Relaxed crystal structures

Cd2ZnSe3 (Imm2), relaxed in r2SCAN:
{"group": "Imm2", "cell": {"a": 4.202, "b": 12.666, "c": 6}, "sites": [["Cd", "4d", 0, 0.3366, 0], ["Zn", "2a", 0, 0, 0.0009], ["Se", "2b", 0, 0.5, 0.7238], ["Se", "4d", 0, 0.1587, 0.7669]]}

Tl2GeSe3 (P-1), relaxed in r2SCAN:
{"group": "P-1", "cell": {"a": 7.006, "b": 7.079, "c": 8.811, "alpha": 90.15, "beta": 111.26, "gamma": 114.15}, "sites": [["Tl", "2i", 0.1234, 0.448, 0.331], ["Tl", "2i", 0.2613, 0.1777, 0.8937], ["Ge", "2i", 0.4305, 0.048, 0.3137], ["Se", "2i", 0.2276, 0.9637, 0.4941], ["Se", "2i", 0.2383, 0.7837, 0.0834], ["Se", "2i", 0.4861, 0.611, 0.7367]]}

AgPd2Se3 (P-3m1), relaxed in r2SCAN:
{"group": "P-3m1", "cell": {"a": 7.391, "c": 5.204}, "sites": [["Ag", "2d", "1/3", "2/3", 0.3586], ["Pd", "1a", 0, 0, 0], ["Pd", "3e", 0.5, 0, 0], ["Se", "6i", 0.1736, 0.8264, 0.7559]]}
